Relaxed surfaces of ScZr4N4 (I4/m)

Miller indices refer to the conventional cell with roughly a = 7.3 Å, c = 4.6 Å. A slab's termination, or an adsorbate's site, needn't be the most stable one. Unless it was free, the lattice is the bulk crystal's, which may come from another functional.

A (310) slab with H added as an adsorbate (HN32Sc8Zr32), relaxed in r2SCAN with the first 36 atoms held:
73
Lattice="9.1443 0 0 2.2861 11.4854 0 0 0 22.1085" pbc="T T F"
N 0 -0.001 6.305
N 4.572 -0.001 6.305
N 4.572 4.585 6.301
N 9.144 4.585 6.301
N 2.286 6.904 6.326
N 6.858 6.904 6.326
N 4.572 9.191 6.308
N 9.144 9.191 6.308
Sc 4.572 2.264 6.404
Sc 9.144 2.264 6.404
Zr 2.286 4.739 6.414
Zr 6.858 4.739 6.414
Zr 2.286 9.187 6.392
Zr 6.858 9.187 6.392
Zr 4.572 6.959 6.503
Zr 9.144 6.959 6.503
Zr 4.572 11.329 6.498
Zr 9.144 11.329 6.498
N 2.286 0.001 8.639
N 6.858 0.001 8.639
N 4.572 2.292 8.588
N 9.144 2.292 8.588
N 2.286 4.596 8.608
Zr 4.572 4.56 8.55
N 6.858 4.596 8.608
Zr 9.144 4.56 8.55
N 4.572 6.899 8.625
N 9.144 6.899 8.625
Zr 4.572 0.064 8.66
Zr 9.144 0.064 8.66
Zr 2.286 6.806 8.719
Zr 6.858 6.806 8.719
Sc 4.572 9.178 8.713
Sc 9.144 9.178 8.713
Zr 2.286 2.34 8.757
Zr 6.858 2.34 8.757
Zr 4.572 11.449 10.834
Zr 4.574 2.236 10.945
Zr 9.142 2.236 10.946
Sc 2.289 4.603 10.892
Sc 6.856 4.603 10.894
Zr 4.572 6.977 10.887
Zr 9.145 6.978 10.888
Zr 9.144 11.443 10.851
N 4.572 0.005 11.017
N 9.144 0.005 11.018
N 2.286 2.299 10.963
N 6.858 2.301 10.967
N 2.286 6.878 10.987
N 6.859 6.878 10.986
N 4.573 9.186 10.995
N 9.145 9.185 10.992
Zr 2.286 9.219 11.057
Zr 6.859 9.22 11.057
H 2.286 0.019 13.085
Zr 6.858 2.446 13.109
Zr 2.286 2.463 13.108
Zr 2.283 6.824 13.107
Zr 6.861 6.825 13.107
Sc 4.596 0.03 13.193
Sc 9.12 0.03 13.193
Zr 4.575 4.589 13.23
Zr 9.141 4.586 13.226
Zr 4.572 9.03 13.187
Zr 9.145 9.049 13.189
N 4.569 2.303 13.304
N 9.149 2.301 13.304
N 2.286 4.592 13.3
N 6.859 4.592 13.303
N 4.572 6.878 13.285
N 9.144 6.878 13.282
N 2.29 9.203 13.307
N 6.854 9.204 13.306

A (310) slab with Cl added as an adsorbate (ClN32Sc8Zr32), relaxed in r2SCAN with the first 36 atoms held:
73
Lattice="9.1443 0 0 2.2861 11.4854 0 0 0 22.1085" pbc="T T F"
N 0 -0.001 6.305
N 4.572 -0.001 6.305
N 4.572 4.585 6.301
N 9.144 4.585 6.301
N 2.286 6.904 6.326
N 6.858 6.904 6.326
N 4.572 9.191 6.308
N 9.144 9.191 6.308
Sc 4.572 2.264 6.404
Sc 9.144 2.264 6.404
Zr 2.286 4.739 6.414
Zr 6.858 4.739 6.414
Zr 2.286 9.187 6.392
Zr 6.858 9.187 6.392
Zr 4.572 6.959 6.503
Zr 9.144 6.959 6.503
Zr 4.572 11.329 6.498
Zr 9.144 11.329 6.498
N 2.286 0.001 8.639
N 6.858 0.001 8.639
N 4.572 2.292 8.588
N 9.144 2.292 8.588
N 2.286 4.596 8.608
Zr 4.572 4.56 8.55
N 6.858 4.596 8.608
Zr 9.144 4.56 8.55
N 4.572 6.899 8.625
N 9.144 6.899 8.625
Zr 4.572 0.064 8.66
Zr 9.144 0.064 8.66
Zr 2.286 6.806 8.719
Zr 6.858 6.806 8.719
Sc 4.572 9.178 8.713
Sc 9.144 9.178 8.713
Zr 2.286 2.34 8.757
Zr 6.858 2.34 8.757
Zr 4.572 11.446 10.849
Zr 9.145 11.442 10.85
Sc 2.286 4.601 10.89
Sc 6.857 4.601 10.894
Zr 4.574 6.976 10.884
Zr 9.143 6.979 10.888
N 4.574 0.006 11.015
N 9.142 0.004 11.015
Zr 4.575 2.23 10.951
Zr 9.141 2.228 10.95
N 2.287 2.309 10.969
N 6.857 2.296 10.972
N 2.287 6.881 10.983
N 6.857 6.883 10.985
N 4.572 9.177 10.999
N 9.145 9.186 11.002
Zr 2.291 9.225 11.064
Zr 6.854 9.226 11.063
Zr 2.282 2.434 13.128
Zr 6.861 2.445 13.112
Zr 2.285 6.826 13.097
Zr 6.859 6.825 13.103
Sc 0.05 0.026 13.217
Sc 4.521 0.028 13.218
Zr 4.575 4.583 13.223
Zr 9.14 4.586 13.208
Zr 9.145 9.047 13.192
Zr 4.572 9.068 13.222
N 4.574 2.311 13.306
N 9.143 2.3 13.308
N 2.288 4.58 13.277
N 6.857 4.592 13.299
N 4.57 6.895 13.265
N 9.146 6.878 13.283
N 2.277 9.187 13.309
N 6.865 9.19 13.306
Cl 4.574 11.411 14.906

A (310) slab with Cl added as an adsorbate (ClN32Sc8Zr32), relaxed in r2SCAN with the first 36 atoms held:
73
Lattice="9.1443 0 0 2.2861 11.4854 0 0 0 22.1085" pbc="T T F"
N 0 -0.001 6.305
N 4.572 -0.001 6.305
N 4.572 4.585 6.301
N 9.144 4.585 6.301
N 2.286 6.904 6.326
N 6.858 6.904 6.326
N 4.572 9.191 6.308
N 9.144 9.191 6.308
Sc 4.572 2.264 6.404
Sc 9.144 2.264 6.404
Zr 2.286 4.739 6.414
Zr 6.858 4.739 6.414
Zr 2.286 9.187 6.392
Zr 6.858 9.187 6.392
Zr 4.572 6.959 6.503
Zr 9.144 6.959 6.503
Zr 4.572 11.329 6.498
Zr 9.144 11.329 6.498
N 2.286 0.001 8.639
N 6.858 0.001 8.639
N 4.572 2.292 8.588
N 9.144 2.292 8.588
N 2.286 4.596 8.608
Zr 4.572 4.56 8.55
N 6.858 4.596 8.608
Zr 9.144 4.56 8.55
N 4.572 6.899 8.625
N 9.144 6.899 8.625
Zr 4.572 0.064 8.66
Zr 9.144 0.064 8.66
Zr 2.286 6.806 8.719
Zr 6.858 6.806 8.719
Sc 4.572 9.178 8.713
Sc 9.144 9.178 8.713
Zr 2.286 2.34 8.757
Zr 6.858 2.34 8.757
Zr 4.572 11.44 10.85
Zr 4.573 2.234 10.94
Zr 9.143 2.218 10.94
Sc 2.286 4.602 10.889
Sc 6.858 4.604 10.889
Zr 4.573 6.978 10.883
Zr 9.144 6.977 10.882
Zr 9.144 11.433 10.854
N 0.002 0.008 11.019
N 4.57 0.005 11.017
N 2.274 2.311 10.974
N 6.87 2.312 10.976
N 2.277 6.869 10.99
N 6.867 6.868 10.989
N 4.573 9.187 10.995
N 9.144 9.179 10.985
Zr 2.284 9.221 11.055
Zr 6.861 9.22 11.057
Zr 2.296 2.452 13.105
Zr 6.847 2.454 13.105
Zr 2.293 6.823 13.108
Zr 6.852 6.824 13.107
Sc 4.577 0.025 13.194
Sc 9.138 0.027 13.196
N 2.29 4.591 13.238
Zr 4.571 4.591 13.194
N 6.855 4.592 13.238
N 9.145 6.877 13.244
Zr 4.573 9.038 13.19
Zr 9.143 9.04 13.182
N 4.572 2.296 13.302
N 9.144 2.298 13.255
N 4.571 6.876 13.276
N 2.288 9.188 13.305
N 6.855 9.188 13.306
Zr 9.145 4.602 13.493
Cl 9.152 4.665 15.948

A (001) slab with H added as an adsorbate (HN16Sc4Zr16), relaxed in r2SCAN with the first 18 atoms held:
37
Lattice="7.264 0 0 0 7.264 0 0 0 21.8582" pbc="T T F"
N 5.083 0.732 6.221
N 0.732 2.181 6.221
N 6.532 5.083 6.221
N 2.181 6.532 6.221
Sc 0 0 6.305
Zr 2.799 1.347 6.352
Zr 5.917 2.799 6.352
Zr 1.347 4.465 6.352
Zr 4.465 5.917 6.352
N 2.913 1.461 8.499
N 5.803 2.913 8.499
Sc 3.632 3.632 8.536
N 1.461 4.351 8.499
N 4.351 5.803 8.499
Zr 5.022 0.781 8.572
Zr 0.781 2.242 8.572
Zr 6.483 5.022 8.572
Zr 2.242 6.483 8.572
Sc 0 0 10.787
Zr 2.852 1.389 10.788
Zr 5.875 2.852 10.788
Zr 1.389 4.412 10.788
Zr 4.412 5.875 10.788
N 5.096 0.719 10.855
N 0.719 2.167 10.856
N 6.545 5.096 10.856
N 2.168 6.544 10.856
H 0.001 0.001 12.895
Zr 4.972 0.828 13.01
Zr 0.828 2.292 13.011
Zr 6.436 4.971 13.011
Zr 2.292 6.436 13.011
N 2.904 1.453 13.148
N 5.812 2.902 13.147
Sc 3.632 3.632 13.061
N 1.453 4.361 13.147
N 4.361 5.812 13.147

A (001) slab with Cl added as an adsorbate (ClN16Sc4Zr16), relaxed in r2SCAN with the first 18 atoms held:
37
Lattice="7.264 0 0 0 7.264 0 0 0 21.8582" pbc="T T F"
N 5.083 0.732 6.221
N 0.732 2.181 6.221
N 6.532 5.083 6.221
N 2.181 6.532 6.221
Sc 0 0 6.305
Zr 2.799 1.347 6.352
Zr 5.917 2.799 6.352
Zr 1.347 4.465 6.352
Zr 4.465 5.917 6.352
N 2.913 1.461 8.499
N 5.803 2.913 8.499
Sc 3.632 3.632 8.536
N 1.461 4.351 8.499
N 4.351 5.803 8.499
Zr 5.022 0.781 8.572
Zr 0.781 2.242 8.572
Zr 6.483 5.022 8.572
Zr 2.242 6.483 8.572
Sc 0 0 10.805
Zr 2.842 1.381 10.797
Zr 5.883 2.842 10.796
Zr 1.381 4.422 10.797
Zr 4.422 5.883 10.796
N 5.082 0.725 10.854
N 0.725 2.182 10.854
N 6.539 5.082 10.854
N 2.182 6.539 10.854
Zr 4.998 0.814 13.027
Zr 0.814 2.266 13.028
Sc 3.632 3.632 13.032
Zr 6.45 4.997 13.027
Zr 2.267 6.45 13.027
N 2.92 1.443 13.131
N 5.821 2.92 13.131
N 1.443 4.344 13.131
N 4.344 5.822 13.131
Cl 0.001 0.002 14.789

A (310) slab with OH added as an adsorbate (HN32OSc8Zr32), relaxed in RPBE with the first 36 atoms held:
74
Lattice="9.2098 0 0 2.3025 11.5798 0 0 0 22.1785" pbc="T T F"
N 4.605 4.626 6.29
N 9.21 4.626 6.29
N 2.302 6.963 6.325
N 6.907 6.963 6.325
N 4.605 9.267 6.308
N 9.21 9.267 6.308
N 2.302 11.578 6.304
N 6.907 11.578 6.304
Sc 4.605 2.281 6.417
Sc 9.21 2.281 6.417
Zr 2.302 4.788 6.43
Zr 6.907 4.788 6.43
Zr 2.302 9.258 6.414
Zr 6.907 9.258 6.414
Zr 4.605 7.018 6.52
Zr 9.21 7.018 6.52
Zr 4.605 11.415 6.516
Zr 9.21 11.415 6.516
N 4.605 2.313 8.619
N 9.21 2.313 8.619
N 2.302 4.635 8.644
Zr 4.605 4.595 8.563
N 6.907 4.635 8.644
Zr 9.21 4.595 8.563
Zr 4.605 0.076 8.684
Zr 9.21 0.076 8.684
Zr 2.302 6.856 8.743
Zr 6.907 6.856 8.743
N 4.605 6.956 8.663
N 9.21 6.956 8.663
Sc 4.605 9.253 8.739
Sc 9.21 9.253 8.739
N 4.605 11.577 8.67
N 9.21 11.577 8.67
Zr 2.302 2.36 8.783
Zr 6.907 2.36 8.783
Sc 2.305 4.632 10.943
Sc 6.905 4.646 10.929
Zr 4.603 7.045 10.936
Zr 9.213 7.044 10.93
Zr 4.605 11.533 10.899
Zr 9.21 11.532 10.879
Zr 4.602 2.231 11.001
Zr 9.213 2.234 11.002
N 2.301 2.309 11.019
N 6.908 2.337 10.997
N 2.302 6.94 11.017
N 6.909 6.941 11.015
N 9.211 9.249 11.027
N 4.606 9.264 11.043
N 4.606 0.002 11.064
N 9.208 0.003 11.065
Zr 2.298 9.306 11.121
Zr 6.913 9.305 11.122
Zr 6.907 6.883 13.149
Zr 2.306 2.46 13.177
Zr 6.904 2.497 13.156
Zr 2.304 6.877 13.155
Sc 4.747 0.008 13.297
Sc 9.064 0.01 13.301
Zr 4.593 4.63 13.26
N 6.911 4.631 13.342
Zr 9.222 4.626 13.276
N 9.209 6.947 13.336
Zr 4.605 9.113 13.253
Zr 9.211 9.152 13.276
N 4.621 2.311 13.392
N 9.195 2.321 13.391
N 2.3 4.62 13.374
N 4.606 6.936 13.355
N 2.314 9.248 13.388
N 6.897 9.25 13.391
O 9.224 11.216 14.497
H 9.225 11.112 15.471

A (310) slab with OH added as an adsorbate (HN32OSc8Zr32), relaxed in RPBE with the first 36 atoms held:
74
Lattice="9.2098 0 0 2.3025 11.5798 0 0 0 22.1785" pbc="T T F"
N 4.605 4.626 6.29
N 9.21 4.626 6.29
N 2.302 6.963 6.325
N 6.907 6.963 6.325
N 4.605 9.267 6.308
N 9.21 9.267 6.308
N 2.302 11.578 6.304
N 6.907 11.578 6.304
Sc 4.605 2.281 6.417
Sc 9.21 2.281 6.417
Zr 2.302 4.788 6.43
Zr 6.907 4.788 6.43
Zr 2.302 9.258 6.414
Zr 6.907 9.258 6.414
Zr 4.605 7.018 6.52
Zr 9.21 7.018 6.52
Zr 4.605 11.415 6.516
Zr 9.21 11.415 6.516
N 4.605 2.313 8.619
N 9.21 2.313 8.619
N 2.302 4.635 8.644
Zr 4.605 4.595 8.563
N 6.907 4.635 8.644
Zr 9.21 4.595 8.563
Zr 4.605 0.076 8.684
Zr 9.21 0.076 8.684
Zr 2.302 6.856 8.743
Zr 6.907 6.856 8.743
N 4.605 6.956 8.663
N 9.21 6.956 8.663
Sc 4.605 9.253 8.739
Sc 9.21 9.253 8.739
N 4.605 11.577 8.67
N 9.21 11.577 8.67
Zr 2.302 2.36 8.783
Zr 6.907 2.36 8.783
Sc 2.303 4.646 10.933
Sc 6.906 4.636 10.937
Zr 9.209 7.046 10.935
Zr 4.608 7.063 10.94
Zr 4.607 11.513 10.918
Zr 9.209 11.531 10.89
Zr 4.608 2.237 10.985
Zr 9.207 2.236 10.987
N 2.302 2.323 11.004
N 6.907 2.316 11.004
N 2.305 6.94 11.012
N 6.907 6.938 11.014
N 9.211 9.259 11.046
Zr 2.323 9.294 11.119
N 4.605 9.26 11.062
Zr 6.889 9.296 11.114
N 2.303 11.574 11.064
N 6.907 11.574 11.067
Zr 2.303 2.483 13.141
Zr 2.299 6.868 13.15
Sc 9.201 0.036 13.246
Zr 6.906 2.474 13.159
Zr 6.914 6.864 13.152
Zr 9.209 9.094 13.25
Sc 4.61 0.033 13.257
Zr 4.608 4.631 13.261
Zr 9.208 4.625 13.259
N 6.93 9.259 13.34
N 4.604 2.322 13.374
N 9.212 2.317 13.372
N 2.304 4.628 13.354
N 6.908 4.623 13.363
N 4.606 6.928 13.353
N 9.21 6.925 13.352
N 2.281 9.265 13.354
Zr 4.609 9.1 13.508
O 4.656 9.628 15.469
H 3.933 9.773 16.094

A (001) slab with OH added as an adsorbate (HN16OSc4Zr16), relaxed in RPBE with the first 18 atoms held:
38
Lattice="7.3237 0 0 0 7.3237 0 0 0 21.9074" pbc="T T F"
N 5.122 0.742 6.21
N 0.742 2.201 6.21
N 6.582 5.122 6.21
N 2.201 6.582 6.21
Sc 0 0 6.309
Zr 2.818 1.351 6.361
Zr 5.972 2.818 6.361
Zr 1.351 4.506 6.361
Zr 4.506 5.972 6.361
N 2.935 1.471 8.521
N 5.852 2.935 8.521
Sc 3.662 3.662 8.547
N 1.471 4.388 8.521
N 4.388 5.852 8.521
Zr 5.058 0.791 8.587
Zr 0.791 2.265 8.587
Zr 6.533 5.058 8.587
Zr 2.265 6.533 8.587
Zr 2.874 1.366 10.825
Zr 5.934 2.866 10.818
Zr 1.403 4.479 10.812
Zr 4.444 5.929 10.828
N 5.138 0.722 10.878
N 0.743 2.2 10.892
N 6.597 5.134 10.89
N 2.2 6.592 10.919
Sc 0.03 7.313 10.899
Zr 5.022 0.849 13.025
Zr 0.845 2.32 13.03
Zr 6.478 5.006 13.036
Sc 3.677 3.66 13.091
N 1.465 4.379 13.147
N 2.931 1.486 13.158
N 5.87 2.916 13.199
N 4.416 5.863 13.178
Zr 2.306 6.486 13.327
O 1.95 6.586 15.314
H 1.941 7.251 16.013

A (001) slab with OH added as an adsorbate (HN16OSc4Zr16), relaxed in RPBE with the first 18 atoms held:
38
Lattice="7.3237 0 0 0 7.3237 0 0 0 21.9074" pbc="T T F"
N 5.122 0.742 6.21
N 0.742 2.201 6.21
N 6.582 5.122 6.21
N 2.201 6.582 6.21
Sc 0 0 6.309
Zr 2.818 1.351 6.361
Zr 5.972 2.818 6.361
Zr 1.351 4.506 6.361
Zr 4.506 5.972 6.361
N 2.935 1.471 8.521
N 5.852 2.935 8.521
Sc 3.662 3.662 8.547
N 1.471 4.388 8.521
N 4.388 5.852 8.521
Zr 5.058 0.791 8.587
Zr 0.791 2.265 8.587
Zr 6.533 5.058 8.587
Zr 2.265 6.533 8.587
Sc 0 0 10.805
Zr 2.866 1.39 10.831
Zr 5.934 2.866 10.831
Zr 1.39 4.458 10.831
Zr 4.458 5.934 10.831
N 5.127 0.732 10.881
N 0.732 2.197 10.881
N 6.592 5.127 10.881
N 2.197 6.592 10.881
Zr 5.045 0.822 13.061
Zr 0.823 2.278 13.062
Sc 3.661 3.662 13.074
Zr 6.502 5.046 13.062
Zr 2.278 6.501 13.062
N 2.944 1.45 13.203
N 5.874 2.944 13.203
N 1.45 4.379 13.203
N 4.379 5.874 13.203
O 0.004 7.32 14.25
H 0.005 7.318 15.232

A (310) slab with O added as an adsorbate (N32OSc8Zr32), relaxed in r2SCAN with the first 36 atoms held:
73
Lattice="9.1443 0 0 2.2861 11.4854 0 0 0 22.1085" pbc="T T F"
N 0 -0.001 6.305
N 4.572 -0.001 6.305
N 4.572 4.585 6.301
N 9.144 4.585 6.301
N 2.286 6.904 6.326
N 6.858 6.904 6.326
N 4.572 9.191 6.308
N 9.144 9.191 6.308
Sc 4.572 2.264 6.404
Sc 9.144 2.264 6.404
Zr 2.286 4.739 6.414
Zr 6.858 4.739 6.414
Zr 2.286 9.187 6.392
Zr 6.858 9.187 6.392
Zr 4.572 6.959 6.503
Zr 9.144 6.959 6.503
Zr 4.572 11.329 6.498
Zr 9.144 11.329 6.498
N 2.286 0.001 8.639
N 6.858 0.001 8.639
N 4.572 2.292 8.588
N 9.144 2.292 8.588
N 2.286 4.596 8.608
Zr 4.572 4.56 8.55
N 6.858 4.596 8.608
Zr 9.144 4.56 8.55
N 4.572 6.899 8.625
N 9.144 6.899 8.625
Zr 4.572 0.064 8.66
Zr 9.144 0.064 8.66
Zr 2.286 6.806 8.719
Zr 6.858 6.806 8.719
Sc 4.572 9.178 8.713
Sc 9.144 9.178 8.713
Zr 2.286 2.34 8.757
Zr 6.858 2.34 8.757
Zr 9.145 11.446 10.846
Zr 4.588 2.239 10.935
Zr 9.128 2.24 10.935
Sc 2.289 4.61 10.893
Sc 6.856 4.604 10.899
Zr 4.574 6.965 10.883
Zr 9.143 6.976 10.892
Zr 4.572 11.449 10.851
N 0.017 0.003 11.024
N 4.556 0.003 11.024
N 2.286 2.286 10.976
N 6.858 2.292 10.974
N 2.286 6.877 10.98
N 6.859 6.879 10.982
Zr 2.276 9.205 11.047
N 4.572 9.199 10.993
Zr 6.868 9.208 11.044
N 9.145 9.19 11
Zr 2.288 2.433 13.088
Zr 6.856 2.439 13.115
Zr 2.286 6.826 13.103
Zr 6.858 6.828 13.104
Sc 0.09 0.031 13.174
O 2.286 0.01 13.203
Sc 4.482 0.031 13.175
Zr 4.573 4.6 13.204
Zr 9.143 4.587 13.201
Zr 4.572 9.059 13.156
Zr 9.144 9.054 13.19
N 4.561 2.289 13.303
N 9.156 2.291 13.304
N 2.288 4.584 13.286
N 6.857 4.587 13.297
N 4.57 6.886 13.314
N 9.146 6.882 13.298
N 2.293 9.209 13.299
N 6.852 9.21 13.298

A (001) slab with O added as an adsorbate (N16OSc4Zr16), relaxed in r2SCAN with the first 18 atoms held:
37
Lattice="7.264 0 0 0 7.264 0 0 0 21.8582" pbc="T T F"
N 5.083 0.732 6.221
N 0.732 2.181 6.221
N 6.532 5.083 6.221
N 2.181 6.532 6.221
Sc 0 0 6.305
Zr 2.799 1.347 6.352
Zr 5.917 2.799 6.352
Zr 1.347 4.465 6.352
Zr 4.465 5.917 6.352
N 2.913 1.461 8.499
N 5.803 2.913 8.499
Sc 3.632 3.632 8.536
N 1.461 4.351 8.499
N 4.351 5.803 8.499
Zr 5.022 0.781 8.572
Zr 0.781 2.242 8.572
Zr 6.483 5.022 8.572
Zr 2.242 6.483 8.572
Zr 2.875 1.404 10.785
Zr 5.86 2.875 10.785
Zr 1.404 4.389 10.785
Zr 4.389 5.86 10.785
Sc 0 0 10.876
N 5.115 0.712 10.855
N 0.711 2.149 10.854
N 6.552 5.115 10.855
N 2.149 6.553 10.854
Zr 4.998 0.82 12.977
Zr 0.819 2.265 12.977
Zr 6.445 4.998 12.977
Zr 2.266 6.444 12.977
O 0.002 0.002 13.058
Sc 3.631 3.632 13.052
N 2.894 1.444 13.155
N 5.82 2.895 13.155
N 1.444 4.37 13.154
N 4.371 5.82 13.155

A (310) slab with N added as an adsorbate (N33Sc8Zr32), relaxed in r2SCAN with the first 36 atoms held:
73
Lattice="9.1443 0 0 2.2861 11.4854 0 0 0 22.1085" pbc="T T F"
N 0 -0.001 6.305
N 4.572 -0.001 6.305
N 4.572 4.585 6.301
N 9.144 4.585 6.301
N 2.286 6.904 6.326
N 6.858 6.904 6.326
N 4.572 9.191 6.308
N 9.144 9.191 6.308
Sc 4.572 2.264 6.404
Sc 9.144 2.264 6.404
Zr 2.286 4.739 6.414
Zr 6.858 4.739 6.414
Zr 2.286 9.187 6.392
Zr 6.858 9.187 6.392
Zr 4.572 6.959 6.503
Zr 9.144 6.959 6.503
Zr 4.572 11.329 6.498
Zr 9.144 11.329 6.498
N 2.286 0.001 8.639
N 6.858 0.001 8.639
N 4.572 2.292 8.588
N 9.144 2.292 8.588
N 2.286 4.596 8.608
Zr 4.572 4.56 8.55
N 6.858 4.596 8.608
Zr 9.144 4.56 8.55
N 4.572 6.899 8.625
N 9.144 6.899 8.625
Zr 4.572 0.064 8.66
Zr 9.144 0.064 8.66
Zr 2.286 6.806 8.719
Zr 6.858 6.806 8.719
Sc 4.572 9.178 8.713
Sc 9.144 9.178 8.713
Zr 2.286 2.34 8.757
Zr 6.858 2.34 8.757
Zr 9.145 11.445 10.846
Zr 4.588 2.236 10.933
Zr 9.128 2.239 10.934
Sc 2.292 4.606 10.897
Sc 6.852 4.609 10.897
Zr 4.57 6.966 10.882
Zr 9.146 6.973 10.893
Zr 4.572 11.454 10.893
N 0.01 0.005 11.019
N 4.562 0.005 11.019
N 2.287 2.29 10.974
N 6.857 2.292 10.983
N 2.288 6.88 10.988
N 6.856 6.882 10.989
Zr 2.276 9.209 11.043
N 4.573 9.199 10.99
Zr 6.869 9.21 11.041
N 9.145 9.192 11.006
Zr 2.287 2.366 13.093
Zr 6.856 2.452 13.118
Zr 2.302 6.834 13.109
Zr 6.843 6.833 13.109
Sc 0.12 0.03 13.197
N 2.286 0.007 13.211
Sc 4.452 0.029 13.198
Zr 4.555 4.601 13.211
Zr 9.161 4.59 13.2
Zr 9.144 9.045 13.192
Zr 4.573 9.141 13.152
N 4.576 2.297 13.291
N 9.141 2.302 13.292
N 2.291 4.588 13.289
N 6.854 4.589 13.286
N 4.569 6.885 13.312
N 9.147 6.882 13.296
N 2.277 9.204 13.289
N 6.867 9.201 13.287

A (001) slab with N added as an adsorbate (N17Sc4Zr16), relaxed in r2SCAN with the first 18 atoms held:
37
Lattice="7.264 0 0 0 7.264 0 0 0 21.8582" pbc="T T F"
N 5.083 0.732 6.221
N 0.732 2.181 6.221
N 6.532 5.083 6.221
N 2.181 6.532 6.221
Sc 0 0 6.305
Zr 2.799 1.347 6.352
Zr 5.917 2.799 6.352
Zr 1.347 4.465 6.352
Zr 4.465 5.917 6.352
N 2.913 1.461 8.499
N 5.803 2.913 8.499
Sc 3.632 3.632 8.536
N 1.461 4.351 8.499
N 4.351 5.803 8.499
Zr 5.022 0.781 8.572
Zr 0.781 2.242 8.572
Zr 6.483 5.022 8.572
Zr 2.242 6.483 8.572
Zr 2.869 1.399 10.777
Zr 5.865 2.869 10.777
Zr 1.4 4.395 10.777
Zr 4.395 5.865 10.777
Sc 0 0 10.866
N 5.103 0.72 10.879
N 0.72 2.161 10.879
N 6.544 5.103 10.879
N 2.162 6.543 10.879
Zr 5.07 0.778 12.997
Zr 0.778 2.194 12.997
Zr 6.486 5.07 12.997
Zr 2.194 6.486 12.997
N 0 0 13.085
N 2.909 1.459 13.141
N 5.806 2.908 13.14
Sc 3.632 3.632 13.094
N 1.459 4.356 13.14
N 4.355 5.805 13.14

A (310) slab with S added as an adsorbate (N32SSc8Zr32), relaxed in r2SCAN with the first 36 atoms held:
73
Lattice="9.1443 0 0 2.2861 11.4854 0 0 0 22.1085" pbc="T T F"
N 0 -0.001 6.305
N 4.572 -0.001 6.305
N 4.572 4.585 6.301
N 9.144 4.585 6.301
N 2.286 6.904 6.326
N 6.858 6.904 6.326
N 4.572 9.191 6.308
N 9.144 9.191 6.308
Sc 4.572 2.264 6.404
Sc 9.144 2.264 6.404
Zr 2.286 4.739 6.414
Zr 6.858 4.739 6.414
Zr 2.286 9.187 6.392
Zr 6.858 9.187 6.392
Zr 4.572 6.959 6.503
Zr 9.144 6.959 6.503
Zr 4.572 11.329 6.498
Zr 9.144 11.329 6.498
N 2.286 0.001 8.639
N 6.858 0.001 8.639
N 4.572 2.292 8.588
N 9.144 2.292 8.588
N 2.286 4.596 8.608
Zr 4.572 4.56 8.55
N 6.858 4.596 8.608
Zr 9.144 4.56 8.55
N 4.572 6.899 8.625
N 9.144 6.899 8.625
Zr 4.572 0.064 8.66
Zr 9.144 0.064 8.66
Zr 2.286 6.806 8.719
Zr 6.858 6.806 8.719
Sc 4.572 9.178 8.713
Sc 9.144 9.178 8.713
Zr 2.286 2.34 8.757
Zr 6.858 2.34 8.757
Zr 9.145 11.444 10.836
Zr 4.583 2.231 10.935
Zr 9.133 2.234 10.935
Sc 2.289 4.61 10.886
Sc 6.856 4.61 10.883
Zr 4.573 6.97 10.883
Zr 9.144 6.973 10.878
Zr 4.572 11.443 10.863
N 0.003 0.003 11.045
N 4.569 0.004 11.046
N 2.287 2.29 10.982
N 6.857 2.305 10.96
N 2.284 6.879 10.979
N 6.86 6.882 10.979
N 4.572 9.196 11.007
N 9.145 9.179 10.993
Zr 2.283 9.213 11.052
Zr 6.862 9.214 11.05
Zr 2.285 2.483 13.108
Zr 6.858 2.471 13.1
Zr 2.285 6.82 13.101
Zr 6.86 6.819 13.097
Sc 4.693 0.042 13.218
Sc 9.024 0.043 13.217
Zr 4.575 4.603 13.207
Zr 9.14 4.594 13.196
Zr 4.574 9 13.19
Zr 9.144 9.022 13.186
N 4.605 2.333 13.269
N 9.113 2.336 13.271
N 2.286 4.605 13.296
N 6.86 4.6 13.285
N 4.571 6.853 13.318
N 9.144 6.867 13.275
N 2.251 9.154 13.275
N 6.893 9.155 13.276
S 2.286 0.006 13.966

A (001) slab with S added as an adsorbate (N16SSc4Zr16), relaxed in r2SCAN with the first 18 atoms held:
37
Lattice="7.264 0 0 0 7.264 0 0 0 21.8582" pbc="T T F"
N 5.083 0.732 6.221
N 0.732 2.181 6.221
N 6.532 5.083 6.221
N 2.181 6.532 6.221
Sc 0 0 6.305
Zr 2.799 1.347 6.352
Zr 5.917 2.799 6.352
Zr 1.347 4.465 6.352
Zr 4.465 5.917 6.352
N 2.913 1.461 8.499
N 5.803 2.913 8.499
Sc 3.632 3.632 8.536
N 1.461 4.351 8.499
N 4.351 5.803 8.499
Zr 5.022 0.781 8.572
Zr 0.781 2.242 8.572
Zr 6.483 5.022 8.572
Zr 2.242 6.483 8.572
Zr 2.856 1.39 10.779
Zr 5.874 2.856 10.779
Zr 1.39 4.408 10.779
Zr 4.408 5.874 10.779
Sc 0 0 10.906
N 5.1 0.719 10.852
N 0.719 2.164 10.852
N 6.545 5.1 10.852
N 2.164 6.545 10.852
Zr 4.946 0.846 12.999
Zr 0.846 2.318 12.999
Sc 3.632 3.632 13.008
Zr 6.418 4.946 12.999
Zr 2.318 6.418 12.999
N 2.913 1.482 13.12
N 5.782 2.913 13.12
N 1.482 4.351 13.12
N 4.351 5.782 13.12
S 0 0 13.903
